Relaxed point defects in MgBe2Te3 (Cmc21)

Each is one defect in a periodic cell, named by the atoms that it adds and removes. Nearby atoms may have rearranged, and its site needn't be the most stable one. Unless it was free, the lattice is the bulk crystal's, which may come from another functional.

Mg in place of one Te atom (Be16Mg9Te23, charge +4), relaxed in r2SCAN+rVV10:
48
Lattice="0 -7.2349 6.7968 0 -7.2349 -6.7968 12.531 0 0" pbc="T T T"
Te 8.525 -8.355 -4.286
Te 3.846 -8.324 -4.258
Te 10.111 -4.692 -4.33
Te 6.092 -5.012 -4.182
Te 12.483 -8.827 -4.007
Mg 6.214 -9.626 -3.463
Be 2.094 -9.757 -3.362
Be 10.308 -9.771 -3.353
Be 8.433 -6.134 -3.366
Mg 12.045 -6.264 -3.249
Be 4.462 -6.38 -3.128
Te 4.003 -13.341 -0.855
Te 10.132 -9.791 -0.914
Te 8.501 -6.181 -0.932
Te 10.152 -2.607 -0.877
Te 2.178 -9.673 -0.836
Te 3.981 -6.061 -0.841
Te 2.278 -2.48 -0.814
Be 2.011 -12.045 -0.732
Te 6.171 -9.416 -0.646
Te 12.518 -5.768 -0.627
Te 12.506 -13.073 -0.517
Te 6.22 -2.13 -0.536
Mg 6.558 -12.194 -0.314
Be 10.366 -11.995 0.034
Be 8.363 -8.423 0.049
Be 4.075 -8.277 0.026
Be 2.087 -4.768 0.036
Be 10.333 -4.834 0.038
Mg 12.42 -1.342 0.041
Mg 12.33 -8.441 0.064
Mg 6.32 -4.824 0.076
Be 4.101 -1.164 0.114
Be 8.406 -1.221 0.079
Mg 4.217 -10.865 0.931
Te 3.943 -8.401 2.533
Te 8.524 -8.376 2.477
Te 2.258 -4.781 2.523
Te 10.177 -4.763 2.479
Te 12.448 -8.779 2.795
Te 6.282 -5.111 2.827
Be 8.438 -6.151 3.419
Be 4.151 -5.99 3.421
Mg 12.427 -6.028 3.445
Be 10.284 -9.725 3.502
Mg 6.318 -9.596 3.553
Be 2.007 -9.176 3.71
Te 8.754 -6.286 5.844

Mg in place of one Te atom (Be16Mg9Te23, charge -2), relaxed in r2SCAN+rVV10:
48
Lattice="0 -7.2349 6.7968 0 -7.2349 -6.7968 12.531 0 0" pbc="T T T"
Te 8.599 -8.369 -4.32
Te 3.999 -8.297 -4.326
Te 10.412 -4.726 -4.326
Te 0.037 -8.477 -3.998
Te 6.478 -5.178 -3.98
Be 2.131 -9.616 -3.464
Mg 6.236 -9.639 -3.45
Mg 0.601 -5.033 -3.487
Be 10.483 -9.638 -3.404
Be 8.643 -6.109 -3.388
Be 4.301 -6.077 -3.247
Te 2.301 -9.78 -1.04
Te 8.543 -13.356 -0.909
Te 10.247 -9.758 -0.924
Te 8.638 -6.162 -0.914
Te 10.246 -2.509 -0.939
Te 3.988 -6.193 -0.849
Te 2.266 -2.502 -0.841
Te 12.522 -13.015 -0.708
Te 6.262 -9.447 -0.665
Te 0.037 -5.767 -0.739
Te 6.256 -2.177 -0.659
Be 2.138 -12.004 -0.058
Mg 0.052 -8.47 -0.077
Mg 6.292 -4.904 -0.068
Be 10.415 -12.023 0.011
Be 4.083 -8.477 0.022
Be 8.409 -8.424 0.016
Be 2.144 -4.795 0.034
Be 10.455 -4.776 0.007
Be 8.416 -1.166 0.004
Be 4.105 -1.128 0.019
Mg 6.176 -12.151 0.061
Mg 12.526 -1.204 0.068
Mg 3.07 -11.674 2.206
Te 3.77 -8.632 2.468
Te 8.47 -8.362 2.489
Te 2.329 -4.737 2.473
Te 10.226 -4.68 2.464
Te 12.388 -8.567 2.704
Te 6.246 -5.144 2.702
Be 4.104 -6.229 3.346
Mg 6.168 -9.724 3.373
Be 10.328 -9.686 3.371
Be 8.404 -6.08 3.412
Mg 12.517 -5.92 3.357
Be 1.72 -9.9 3.564
Te 3.944 -6.168 5.765

Mg in place of one Te atom (Be16Mg9Te23, charge -4), relaxed in r2SCAN+rVV10:
48
Lattice="0 -7.2349 6.7968 0 -7.2349 -6.7968 12.531 0 0" pbc="T T T"
Te 0.006 -8.953 -4.405
Te 2.281 -4.783 -4.299
Te 10.263 -4.785 -4.292
Te 3.984 -8.34 -4.232
Te 8.555 -8.346 -4.227
Te 6.269 -5.063 -3.953
Mg 0.01 -6.353 -3.393
Be 2.103 -9.74 -3.336
Mg 6.267 -9.657 -3.336
Be 10.441 -9.739 -3.331
Be 4.099 -6.076 -3.312
Be 8.44 -6.079 -3.309
Mg 12.523 -4.919 -1.015
Te 2.187 -9.706 -0.859
Te 10.348 -9.706 -0.856
Te 3.992 -6.169 -0.851
Te 3.994 -13.327 -0.834
Te 8.544 -13.338 -0.828
Te 0.002 -12.994 -0.752
Te 8.526 -6.158 -0.844
Te 2.503 -2.578 -0.798
Te 10.047 -2.576 -0.794
Mg 0.007 -7.679 -0.664
Te 6.267 -9.404 -0.574
Te 6.27 -2.149 -0.565
Mg 0.009 -1.31 -0.637
Be 2.055 -11.997 0.035
Be 10.479 -11.998 0.041
Mg 6.252 -4.9 0.026
Mg 6.268 -12.085 0.081
Be 4.058 -8.426 0.052
Be 8.473 -8.421 0.053
Be 4.188 -1.095 0.101
Be 8.355 -1.102 0.104
Be 2.153 -4.887 0.188
Be 10.371 -4.899 0.197
Mg 0.001 -5.963 1.568
Te 3.931 -8.384 2.539
Te 8.6 -8.391 2.545
Te 2.37 -4.763 2.648
Te 10.161 -4.765 2.656
Te 6.267 -5.128 2.806
Te 0.001 -8.686 3.079
Be 2.086 -9.803 3.546
Mg 6.264 -9.577 3.452
Be 4.132 -6.119 3.51
Be 8.399 -6.128 3.515
Be 10.454 -9.805 3.553

Mg in place of one Te atom (Be16Mg9Te23, charge +3, atomic moments summing to 0.3 μB), relaxed in r2SCAN+rVV10:
48
Lattice="0 -7.2349 6.7968 0 -7.2349 -6.7968 12.531 0 0" pbc="T T T"
Te 8.513 -8.363 -4.291
Te 3.874 -8.316 -4.307
Te 10.15 -4.703 -4.33
Te 6.175 -5.035 -4.113
Te 12.483 -8.779 -4.039
Be 10.318 -9.75 -3.364
Be 2.098 -9.725 -3.404
Mg 6.21 -9.617 -3.393
Be 8.459 -6.142 -3.355
Mg 12.229 -6.163 -3.339
Be 4.406 -6.333 -3.183
Te 3.973 -13.349 -0.9
Te 10.137 -9.789 -0.919
Te 2.196 -9.714 -0.91
Te 8.517 -6.183 -0.923
Te 3.962 -6.114 -0.869
Te 10.161 -2.583 -0.893
Te 2.284 -2.509 -0.858
Te 12.516 -5.771 -0.656
Te 12.494 -13.073 -0.563
Te 6.157 -9.459 -0.599
Te 6.225 -2.141 -0.571
Be 2.036 -12.043 -0.329
Mg 6.44 -12.204 -0.182
Be 10.359 -12.009 0.023
Mg 12.385 -8.466 -0.002
Be 4.051 -8.363 0.007
Be 8.342 -8.433 0.037
Be 2.099 -4.787 0.025
Mg 6.291 -4.841 0.035
Be 10.341 -4.821 0.03
Mg 12.442 -1.324 0.006
Be 8.397 -1.203 0.062
Be 4.105 -1.15 0.052
Mg 3.89 -11.039 1.35
Te 3.941 -8.365 2.518
Te 8.555 -8.351 2.474
Te 2.278 -4.751 2.489
Te 10.21 -4.755 2.481
Te 12.464 -8.754 2.753
Te 6.283 -5.082 2.786
Be 8.43 -6.116 3.417
Be 4.153 -5.965 3.423
Mg 12.484 -6.013 3.426
Be 10.312 -9.72 3.479
Mg 6.322 -9.563 3.51
Be 2.026 -9.253 3.646
Te 8.674 -6.238 5.854

Mg in place of one Te atom (Be16Mg9Te23, charge -1, atomic moments summing to 0.4 μB), relaxed in r2SCAN+rVV10:
48
Lattice="0 -7.2349 6.7968 0 -7.2349 -6.7968 12.531 0 0" pbc="T T T"
Te 8.588 -8.353 -4.318
Te 4.002 -8.347 -4.345
Te 10.357 -4.715 -4.315
Te 0.043 -8.466 -3.971
Te 6.393 -5.133 -4.031
Be 2.115 -9.645 -3.459
Mg 6.264 -9.662 -3.446
Be 10.48 -9.623 -3.395
Be 8.573 -6.098 -3.381
Mg 0.503 -5.01 -3.382
Be 4.32 -6.196 -3.279
Te 2.305 -9.8 -1.026
Te 8.576 -13.354 -0.915
Te 10.239 -9.757 -0.922
Te 3.966 -6.187 -0.877
Te 8.619 -6.147 -0.918
Te 10.246 -2.503 -0.93
Te 2.261 -2.498 -0.83
Te 0.034 -13.014 -0.662
Te 6.264 -9.437 -0.668
Te 0.02 -5.772 -0.697
Te 6.273 -2.185 -0.664
Be 2.226 -12.055 -0.13
Mg 0.038 -8.487 -0.086
Mg 6.285 -4.9 -0.062
Mg 6.216 -12.146 -0.008
Be 10.433 -12.011 0.018
Be 4.084 -8.489 0.004
Be 8.41 -8.41 0.006
Be 2.128 -4.785 0.04
Be 10.434 -4.765 0.019
Be 4.128 -1.156 -0.001
Be 8.421 -1.157 0.008
Mg 12.516 -1.206 0.096
Mg 3.019 -11.655 2.189
Te 3.789 -8.628 2.461
Te 8.498 -8.333 2.473
Te 2.329 -4.75 2.475
Te 10.233 -4.666 2.475
Te 12.401 -8.584 2.706
Te 6.245 -5.153 2.696
Be 4.11 -6.232 3.331
Mg 6.22 -9.654 3.37
Be 10.324 -9.674 3.383
Be 8.415 -6.063 3.409
Mg 12.518 -5.924 3.39
Be 1.739 -9.864 3.583
Te 3.992 -6.202 5.744

Mg in place of one Te atom (Be16Mg9Te23, charge -3, atomic moments summing to 0.3 μB), relaxed in r2SCAN+rVV10:
48
Lattice="0 -7.2349 6.7968 0 -7.2349 -6.7968 12.531 0 0" pbc="T T T"
Te 8.623 -8.455 -4.33
Te 3.974 -8.262 -4.307
Te 10.527 -4.784 -4.317
Te 12.507 -8.556 -3.968
Te 6.691 -5.305 -3.876
Mg 0.893 -4.95 -3.936
Be 10.461 -9.767 -3.396
Be 2.103 -9.594 -3.399
Mg 6.22 -9.604 -3.446
Be 8.823 -6.239 -3.332
Be 4.378 -6.022 -3.277
Te 3.888 -13.361 -0.979
Te 8.397 -13.333 -0.857
Te 2.261 -9.807 -0.941
Te 10.226 -9.809 -0.904
Te 3.984 -6.158 -0.869
Te 8.695 -6.216 -0.871
Te 0.082 -5.718 -0.861
Te 10.22 -2.533 -0.938
Te 2.243 -2.447 -0.857
Te 12.425 -13.085 -0.78
Te 6.241 -9.395 -0.673
Te 6.213 -2.199 -0.703
Mg 0.012 -8.4 -0.126
Mg 6.32 -4.92 -0.091
Be 10.344 -12.081 0.02
Be 10.506 -4.813 0.004
Be 2.143 -4.741 -0.003
Be 8.372 -1.178 -0.019
Be 4.086 -1.115 0.022
Be 1.976 -12.115 0.114
Be 8.401 -8.461 0.059
Be 4.06 -8.438 0.061
Mg 12.487 -1.233 0.099
Mg 5.96 -12.015 0.306
Mg 3.34 -11.452 2.14
Te 8.394 -8.457 2.533
Te 3.783 -8.351 2.509
Te 10.22 -4.786 2.465
Te 2.31 -4.649 2.458
Te 12.389 -8.604 2.658
Te 6.274 -5.089 2.698
Mg 5.972 -9.902 3.276
Mg 0.024 -5.969 3.29
Be 10.329 -9.734 3.366
Be 8.365 -6.15 3.447
Be 4.097 -6.051 3.383
Be 1.883 -9.781 3.505

Be in place of one Te atom (Be17Mg8Te23, charge +4), loosely relaxed in r2SCAN+rVV10:
48
Lattice="0 -7.2349 6.7968 0 -7.2349 -6.7968 12.531 0 0" pbc="T T T"
Te 3.974 -8.394 -4.406
Mg 0.082 -6.041 -4.357
Te 2.445 -4.751 -4.392
Te 8.552 -8.404 -4.307
Te 10.239 -4.741 -4.307
Te 12.501 -8.806 -4.1
Te 6.331 -5.171 -4.085
Be 2.262 -9.819 -3.482
Be 4.203 -6.166 -3.457
Mg 6.188 -9.75 -3.426
Be 8.447 -6.08 -3.394
Be 10.344 -9.721 -3.165
Te 2.421 -9.828 -1.048
Te 3.975 -6.277 -1.024
Te 8.648 -6.247 -0.957
Te 2.399 -2.607 -1.017
Te 8.588 -13.429 -0.921
Te 10.286 -2.564 -0.949
Te 10.208 -9.81 -0.832
Te 0.037 -13.038 -0.658
Te 6.319 -9.458 -0.683
Te 6.315 -2.261 -0.678
Mg 0.189 -1.291 -0.165
Be 2.287 -12.063 -0.058
Mg 6.272 -4.972 -0.086
Mg 6.271 -12.153 -0.041
Be 10.358 -12.093 0.018
Be 4.2 -8.48 -0.008
Be 4.199 -1.209 -0.042
Be 8.363 -1.189 -0.028
Mg 0.117 -9.03 0.069
Be 8.379 -8.451 0.07
Be 2.707 -4.665 0.063
Be 9.9 -4.645 0.138
Be 10.477 -2.413 1.453
Te 4.029 -8.413 2.414
Te 2.383 -4.812 2.395
Te 8.59 -8.367 2.495
Te 10.253 -4.765 2.505
Te 6.292 -5.171 2.677
Te 0.085 -8.707 2.759
Be 10.461 -9.688 3.163
Be 2.257 -9.765 3.335
Mg 0.119 -6.024 3.331
Mg 6.291 -9.707 3.353
Be 4.19 -6.193 3.373
Be 8.334 -6.161 3.455
Te 4.02 -6.225 5.803

Be in place of one Te atom (Be17Mg8Te23, charge -2), relaxed in r2SCAN+rVV10:
48
Lattice="0 -7.2349 6.7968 0 -7.2349 -6.7968 12.531 0 0" pbc="T T T"
Te 8.563 -8.358 -4.311
Te 3.952 -8.326 -4.329
Te 10.386 -4.751 -4.27
Te 0.053 -8.505 -3.993
Te 6.294 -5.148 -4.015
Mg 0.769 -5.272 -3.563
Mg 6.211 -9.656 -3.458
Be 3.889 -5.944 -3.453
Be 2.125 -9.685 -3.431
Be 10.462 -9.622 -3.388
Be 8.5 -6.075 -3.392
Te 3.918 -13.431 -0.966
Te 2.289 -9.795 -0.992
Te 8.537 -13.344 -0.898
Te 10.245 -9.749 -0.907
Te 3.932 -6.18 -0.903
Te 8.58 -6.136 -0.91
Te 2.231 -2.543 -0.902
Te 10.233 -2.495 -0.918
Te 0.008 -5.762 -0.769
Te 6.251 -9.43 -0.678
Te 6.242 -2.186 -0.652
Te 0.03 -12.978 -0.579
Mg 6.222 -4.913 -0.057
Mg 6.152 -12.138 0.034
Mg 0.045 -8.454 -0.048
Be 4.064 -8.454 -0.004
Be 8.396 -8.41 0.007
Be 2.112 -4.809 0.035
Be 10.43 -4.772 0.001
Be 4.061 -1.186 0.014
Be 8.394 -1.158 0.013
Be 10.403 -12.015 0.066
Mg 0.005 -1.21 0.058
Be 2.227 -11.937 0.257
Be 2.782 -11.651 2.297
Te 3.779 -8.66 2.448
Te 8.483 -8.356 2.486
Te 2.282 -4.783 2.48
Te 10.239 -4.684 2.48
Te 12.417 -8.611 2.736
Te 6.208 -5.172 2.72
Be 1.796 -10.027 3.402
Mg 6.183 -9.694 3.37
Be 10.334 -9.697 3.387
Be 4.047 -6.264 3.402
Be 8.395 -6.073 3.417
Mg 12.506 -5.959 3.471

Be in place of one Te atom (Be17Mg8Te23, charge -4), loosely relaxed in r2SCAN+rVV10:
48
Lattice="0 -7.2349 6.7968 0 -7.2349 -6.7968 12.531 0 0" pbc="T T T"
Te 8.605 -8.426 -4.369
Te 3.996 -8.336 -4.337
Te 10.508 -4.805 -4.313
Te 12.529 -8.533 -4.028
Te 6.536 -5.197 -3.958
Mg 0.867 -5.503 -3.733
Be 3.902 -5.974 -3.514
Be 10.458 -9.726 -3.414
Be 2.115 -9.611 -3.441
Mg 6.259 -9.638 -3.397
Be 8.668 -6.148 -3.408
Mg 4.617 -3.365 -3.031
Te 2.303 -9.72 -0.986
Te 10.243 -2.561 -0.956
Te 8.498 -13.361 -0.903
Te 10.238 -9.815 -0.923
Te 8.678 -6.227 -0.911
Te 3.972 -6.086 -0.934
Te 2.255 -2.473 -0.942
Te 0.079 -5.77 -0.809
Te 6.201 -2.217 -0.792
Te 0.076 -12.977 -0.649
Te 6.221 -9.484 -0.622
Mg 0.012 -8.453 -0.07
Mg 6.345 -4.896 -0.1
Be 8.391 -1.166 -0.094
Be 10.396 -12.123 0.005
Be 4.121 -8.339 0.006
Be 10.494 -4.831 -0.004
Be 2.144 -4.737 0.007
Mg 12.499 -1.197 0.011
Be 4.124 -1.147 0
Be 8.394 -8.482 0.094
Be 2.259 -11.948 0.322
Mg 4.85 -11.594 0.867
Be 2.836 -11.671 2.353
Te 3.908 -8.198 2.436
Te 8.442 -8.473 2.521
Te 10.33 -4.781 2.467
Te 2.323 -4.651 2.461
Te 12.488 -8.679 2.703
Te 6.391 -5.074 2.68
Be 2.091 -9.892 3.178
Be 10.349 -9.73 3.325
Be 8.498 -6.215 3.436
Mg 0.101 -6.019 3.405
Be 4.203 -5.998 3.355
Te 3.977 -6.167 5.771

Be in place of one Te atom (Be17Mg8Te23, charge +3, atomic moments summing to 0.2 μB), loosely relaxed in r2SCAN+rVV10:
48
Lattice="0 -7.2349 6.7968 0 -7.2349 -6.7968 12.531 0 0" pbc="T T T"
Te 3.955 -8.409 -4.388
Te 2.433 -4.759 -4.378
Te 8.565 -8.442 -4.314
Te 10.24 -4.756 -4.308
Mg 0.076 -6.062 -4.16
Te 12.495 -8.84 -4.135
Te 6.334 -5.205 -4.087
Be 2.241 -9.825 -3.419
Mg 6.189 -9.754 -3.426
Be 4.188 -6.175 -3.438
Be 8.461 -6.109 -3.374
Be 10.364 -9.754 -3.154
Te 2.269 -9.76 -0.979
Te 3.983 -6.271 -0.998
Te 2.368 -2.624 -1.012
Te 10.296 -2.646 -0.955
Te 8.635 -13.439 -0.929
Te 8.608 -6.236 -0.935
Te 10.316 -9.762 -0.812
Te 6.302 -9.488 -0.687
Te 6.299 -2.241 -0.686
Te 0.042 -13.047 -0.62
Mg 0.145 -1.296 -0.196
Mg 6.288 -12.19 -0.054
Mg 0.059 -8.185 -0.132
Mg 6.274 -4.95 -0.075
Be 10.404 -12.057 0.018
Be 2.232 -12.02 -0.04
Be 4.159 -8.509 -0.025
Be 8.401 -8.48 0.021
Be 4.16 -1.206 -0.035
Be 8.388 -1.222 -0.038
Be 10.247 -4.858 0.057
Be 2.568 -4.726 0.052
Be 10.461 -2.533 1.443
Te 4.03 -8.425 2.42
Te 2.368 -4.815 2.418
Te 8.591 -8.392 2.477
Te 10.296 -4.82 2.503
Te 0.089 -8.719 2.656
Te 6.298 -5.177 2.686
Be 10.487 -9.691 3.142
Be 2.226 -9.761 3.328
Mg 6.294 -9.732 3.346
Be 4.183 -6.195 3.375
Be 8.356 -6.174 3.436
Mg 0.133 -6.077 3.395
Te 3.987 -6.2 5.813

Be in place of one Te atom (Be17Mg8Te23, charge -3, atomic moments summing to 0.4 μB), relaxed in r2SCAN+rVV10:
48
Lattice="0 -7.2349 6.7968 0 -7.2349 -6.7968 12.531 0 0" pbc="T T T"
Te 8.599 -8.429 -4.362
Te 3.968 -8.255 -4.343
Te 10.464 -4.783 -4.321
Te 0.022 -8.507 -4.028
Te 6.585 -5.154 -3.989
Mg 0.712 -5.367 -3.747
Be 4.209 -5.883 -3.501
Be 10.469 -9.709 -3.411
Be 2.123 -9.607 -3.439
Mg 6.225 -9.633 -3.427
Be 8.675 -6.176 -3.385
Mg 4.713 -3.326 -2.977
Te 2.307 -9.755 -0.981
Te 3.996 -6.089 -0.953
Te 10.237 -2.557 -0.953
Te 8.488 -13.351 -0.9
Te 10.24 -9.805 -0.925
Te 8.665 -6.222 -0.905
Te 2.249 -2.498 -0.924
Te 0.081 -5.778 -0.828
Te 6.208 -2.221 -0.751
Te 0.065 -12.986 -0.636
Te 6.231 -9.481 -0.643
Mg 0.015 -8.463 -0.073
Be 8.408 -1.15 -0.081
Be 10.38 -12.108 -0.004
Be 4.125 -8.371 -0.039
Mg 6.346 -4.904 -0.043
Be 2.146 -4.767 -0.005
Be 10.493 -4.825 -0.009
Be 4.125 -1.158 0.003
Mg 12.487 -1.204 0.016
Be 8.403 -8.474 0.1
Be 2.264 -12 0.26
Mg 4.918 -11.616 0.78
Be 2.864 -11.673 2.335
Te 3.843 -8.312 2.401
Te 2.324 -4.666 2.447
Te 8.415 -8.458 2.528
Te 10.328 -4.769 2.463
Te 12.469 -8.692 2.709
Te 6.344 -5.105 2.714
Be 2.01 -9.931 3.306
Be 10.315 -9.709 3.336
Be 4.168 -6.068 3.341
Be 8.491 -6.203 3.442
Mg 0.086 -6.017 3.409
Te 3.959 -6.203 5.752

Be in place of one Te atom (Be17Mg8Te23, charge -5, atomic moments summing to 0.3 μB), loosely relaxed in r2SCAN+rVV10:
48
Lattice="0 -7.2349 6.7968 0 -7.2349 -6.7968 12.531 0 0" pbc="T T T"
Te 8.632 -8.404 -4.327
Te 4.008 -8.334 -4.347
Te 10.516 -4.798 -4.317
Te 0.007 -8.523 -4.039
Te 6.544 -5.196 -3.961
Mg 0.866 -5.492 -3.752
Be 2.122 -9.608 -3.453
Be 3.859 -5.969 -3.501
Be 10.475 -9.706 -3.399
Mg 6.271 -9.633 -3.408
Be 8.676 -6.128 -3.396
Mg 4.552 -3.423 -2.95
Te 2.288 -9.737 -0.998
Te 2.294 -2.493 -0.965
Te 8.498 -13.353 -0.897
Te 10.248 -9.808 -0.915
Te 8.684 -6.219 -0.897
Te 3.985 -6.105 -0.937
Te 10.233 -2.555 -0.938
Te 0.076 -5.766 -0.802
Te 6.26 -2.179 -0.778
Te 0.049 -12.995 -0.682
Te 6.231 -9.485 -0.63
Mg 6.327 -4.861 -0.166
Mg 0.024 -8.451 -0.061
Be 10.399 -12.116 -0.005
Be 4.109 -8.365 0.009
Be 10.488 -4.82 0
Be 2.163 -4.746 -0.015
Be 4.153 -1.156 -0.019
Mg 12.527 -1.215 -0.019
Be 8.399 -1.15 -0.043
Be 8.394 -8.478 0.095
Be 2.218 -11.962 0.325
Mg 4.821 -11.579 0.889
Be 2.806 -11.682 2.327
Te 3.911 -8.234 2.437
Te 2.328 -4.656 2.448
Te 8.445 -8.462 2.526
Te 10.326 -4.766 2.471
Te 12.48 -8.676 2.715
Te 6.387 -5.073 2.653
Be 2.071 -9.921 3.196
Be 10.344 -9.729 3.342
Be 4.204 -6.023 3.346
Be 8.492 -6.203 3.444
Mg 0.089 -6.02 3.39
Te 3.98 -6.164 5.768

One interstitial Be atom (Be33Mg16Te48, charge +2), relaxed in r2SCAN+rVV10:
97
Lattice="12.531 7.2349 0 -12.531 7.2349 0 0 7.2349 13.5936" pbc="T T T"
Be 4.111 6.089 0.009
Be -2.156 9.665 0.045
Be 2.143 9.71 0.001
Mg 0.038 13.254 0.027
Be 8.376 6.116 0.051
Te 3.956 13.373 2.449
Te -3.981 6.138 2.464
Te 3.969 6.136 2.462
Te -10.22 9.745 2.451
Te 10.25 9.734 2.464
Te -2.315 9.752 2.491
Te 2.323 9.763 2.455
Te -3.966 13.388 2.498
Te 0.046 5.814 2.737
Te 6.266 9.393 2.739
Te -6.261 9.392 2.754
Te 0.003 13.006 2.77
Be -2.091 4.805 3.134
Be 2.179 4.759 3.382
Be -8.408 8.391 3.392
Be -4.123 8.397 3.415
Be 4.121 8.393 3.398
Be 8.403 8.416 3.413
Mg 0.013 8.534 3.356
Be -2.153 12.02 3.414
Be 2.16 12.014 3.404
Mg -6.267 12.104 3.383
Mg 6.242 12.094 3.358
Mg 0.029 15.711 3.374
Te 2.34 4.701 5.845
Te -2.288 4.74 5.876
Te -8.567 8.335 5.853
Te -3.962 8.346 5.882
Te 3.941 8.334 5.856
Te 8.564 8.358 5.88
Te -2.317 11.972 5.87
Te 2.319 11.971 5.862
Te -0.005 8.764 6.12
Te -6.253 12.335 6.146
Te 6.259 12.308 6.128
Te 0.014 15.93 6.142
Mg 0.113 6.08 6.609
Mg 6.238 9.598 6.746
Be -4.188 6.103 6.775
Be 4.131 6.084 6.795
Mg -6.278 9.623 6.758
Be 10.411 9.638 6.776
Be -10.369 9.686 6.791
Be -2.16 9.719 6.805
Be 2.16 9.719 6.797
Mg 0.003 13.21 6.757
Be -4.117 13.325 6.819
Be 4.118 13.325 6.804
Be 10.428 12.053 8.273
Te -8.607 13.362 9.25
Te 2.332 16.97 9.242
Te 2.304 9.749 9.254
Te -2.32 9.78 9.26
Te 8.527 13.343 9.31
Te -3.964 13.388 9.277
Te 3.951 13.373 9.259
Te -2.285 16.976 9.311
Te -0.075 5.765 9.463
Te -6.25 9.369 9.524
Te 6.232 9.361 9.509
Te -0.009 13.003 9.524
Be 4.089 8.376 10.213
Be -4.097 8.465 10.241
Mg -0.021 8.548 10.158
Be -10.362 11.956 10.181
Be -2.154 12.037 10.222
Be 2.139 12.011 10.202
Mg 6.171 12.029 10.209
Mg -6.28 12.095 10.154
Be -4.209 15.614 10.24
Be 4.14 15.62 10.219
Mg 0.085 15.684 10.205
Be 10.36 12.002 10.456
Te 2.28 19.201 12.627
Te -2.307 11.97 12.673
Te 2.306 11.964 12.655
Te -8.576 15.583 12.659
Te -3.981 15.587 12.675
Te 3.955 15.582 12.663
Te 8.565 15.591 12.677
Te -2.3 19.209 12.805
Te 0 8.7 12.918
Te -6.282 12.322 12.92
Te 6.265 12.329 12.947
Te -0.009 15.944 12.95
Be -2.139 9.703 13.586
Be 2.147 9.705 13.588
Mg 0.008 13.231 13.551
Be -8.424 13.322 13.581
Be -4.141 13.311 13.583
Mg -6.284 16.854 13.592
Mg 6.249 16.856 13.57

One Mg vacancy (Be32Mg15Te48, charge -2), relaxed in r2SCAN+rVV10:
95
Lattice="12.531 7.2349 0 -12.531 7.2349 0 0 7.2349 13.5936" pbc="T T T"
Mg -0.002 5.986 0.005
Be -8.426 6.075 0.036
Be -4.116 6.079 0.028
Be 4.115 6.078 0.028
Be 8.424 6.076 0.037
Mg -6.284 9.607 0.013
Mg 6.28 9.607 0.013
Be -2.135 9.699 0.022
Be 2.134 9.7 0.023
Be -2.14 2.458 0.11
Be 2.139 2.459 0.111
Mg -0.001 13.268 0.148
Te -3.959 6.117 2.483
Te 3.958 6.118 2.484
Te -10.358 9.673 2.528
Te 2.296 9.749 2.481
Te 10.356 9.675 2.527
Te -2.298 9.75 2.48
Te -3.941 13.358 2.488
Te 3.94 13.36 2.488
Te 0 5.762 2.761
Te -6.277 9.385 2.771
Te 6.278 9.386 2.771
Te 0.001 13.169 2.868
Be -2.147 4.688 3.386
Be 2.148 4.686 3.386
Be -8.492 8.427 3.389
Be -4.117 8.388 3.404
Be 4.118 8.388 3.405
Be 8.493 8.426 3.389
Mg -0.001 8.469 3.377
Be -2.055 12.034 3.404
Be 2.057 12.034 3.404
Mg -6.253 12.102 3.375
Mg 6.252 12.102 3.375
Te -2.318 4.716 5.874
Te 2.316 4.717 5.874
Te -8.597 8.343 5.879
Te -3.962 8.347 5.881
Te 3.96 8.345 5.881
Te 8.595 8.344 5.879
Te -2.295 11.955 5.888
Te 2.294 11.958 5.89
Te 0.001 15.978 6.011
Te 0.001 8.696 6.149
Te -6.262 12.316 6.151
Te 6.264 12.316 6.151
Mg -0.001 5.968 6.748
Mg -0.001 13.331 6.696
Be -4.113 6.076 6.812
Be 4.113 6.075 6.813
Mg -6.286 9.599 6.767
Mg 6.284 9.598 6.766
Be -10.463 9.674 6.809
Be -2.143 9.705 6.821
Be 2.143 9.706 6.821
Be 10.464 9.673 6.809
Be -4.108 13.318 6.808
Be 4.109 13.318 6.808
Te -2.301 9.748 9.286
Te 2.3 9.747 9.286
Te -8.574 13.363 9.287
Te -3.96 13.368 9.283
Te 3.959 13.369 9.284
Te 8.573 13.361 9.286
Te -2.312 16.99 9.289
Te 2.311 16.989 9.289
Te 0 5.77 9.528
Te -6.26 9.388 9.543
Te 6.261 9.387 9.542
Te 0.001 12.999 9.5
Mg 0 15.705 10.129
Be -4.113 8.39 10.232
Be 4.114 8.392 10.231
Mg 0 8.472 10.201
Be -10.395 12.008 10.237
Be -2.133 12.016 10.225
Be 2.134 12.015 10.225
Be 10.396 12.008 10.238
Mg -6.264 12.098 10.182
Mg 6.264 12.097 10.183
Be -4.119 15.634 10.226
Be 4.12 15.634 10.226
Te -2.303 11.953 12.685
Te 2.3 11.953 12.686
Te -8.579 15.575 12.689
Te -3.974 15.587 12.688
Te 3.97 15.584 12.688
Te 8.576 15.576 12.69
Te -2.267 19.209 12.7
Te 2.265 19.211 12.699
Te 0 8.7 12.944
Te -6.27 12.316 12.948
Te 6.27 12.315 12.948
Te 0 15.922 12.916
